Relaxed crystal structures

Ca2Pd3Cu (R-3m), relaxed in r2SCAN:
{"group": "R-3m", "cell": {"a": 5.506, "c": 12.482}, "sites": [["Ca", "6c", 0, 0, 0.3728], ["Pd", "9d", 0.5, 0, 0.5], ["Cu", "3a", 0, 0, 0]]}

Ta2CuGa3 (P63/mmc), relaxed in PBEsol:
{"group": "P6_3/mmc", "cell": {"a": 5.034, "c": 7.908}, "sites": [["Ta", "4f", "1/3", "2/3", 0.067], ["Cu", "2a", 0, 0, 0], ["Ga", "6h", 0.8299, 0.6598, 0.25]]}

Ba2CuS3 (Immm), relaxed in r2SCAN:
{"group": "Immm", "cell": {"a": 4.361, "b": 4.823, "c": 15.369}, "sites": [["Ba", "4i", 0, 0, 0.3549], ["Cu", "2a", 0, 0, 0], ["S", "2d", 0.5, 0, 0.5], ["S", "4i", 0, 0, 0.1491]]}

Ba2CuS3 (Pnma), relaxed in r2SCAN:
{"group": "Pnma", "cell": {"a": 12.15, "b": 4.244, "c": 12.214}, "sites": [["Ba", "4c", 0.1747, 0.25, 0.4834], ["Ba", "4c", 0.508, 0.25, 0.6753], ["Cu", "4c", 0.2589, 0.25, 0.1976], ["S", "4c", 0.1385, 0.25, 0.0519], ["S", "4c", 0.4417, 0.25, 0.1387], ["S", "4c", 0.2671, 0.25, 0.777]]}

Pr2CuGa3 (P3m1), relaxed in r2SCAN:
{"group": "P3m1", "cell": {"a": 4.355, "c": 8.094}, "sites": [["Pr", "1a", 0, 0, 0], ["Pr", "1a", 0, 0, 0.4696], ["Cu", "1b", "1/3", "2/3", 0.2239], ["Ga", "1b", "1/3", "2/3", 0.7597], ["Ga", "1c", "2/3", "1/3", 0.2427], ["Ga", "1c", "2/3", "1/3", 0.7097]]}

Pr2CuGa3 (P6/mmm), relaxed in r2SCAN:
{"group": "P6/mmm", "cell": {"a": 8.603, "c": 4.18}, "sites": [["Pr", "1a", 0, 0, 0], ["Pr", "3f", 0.5, 0, 0], ["Cu", "2d", "1/3", "2/3", 0.5], ["Ga", "6m", 0.1684, 0.3368, 0.5]]}
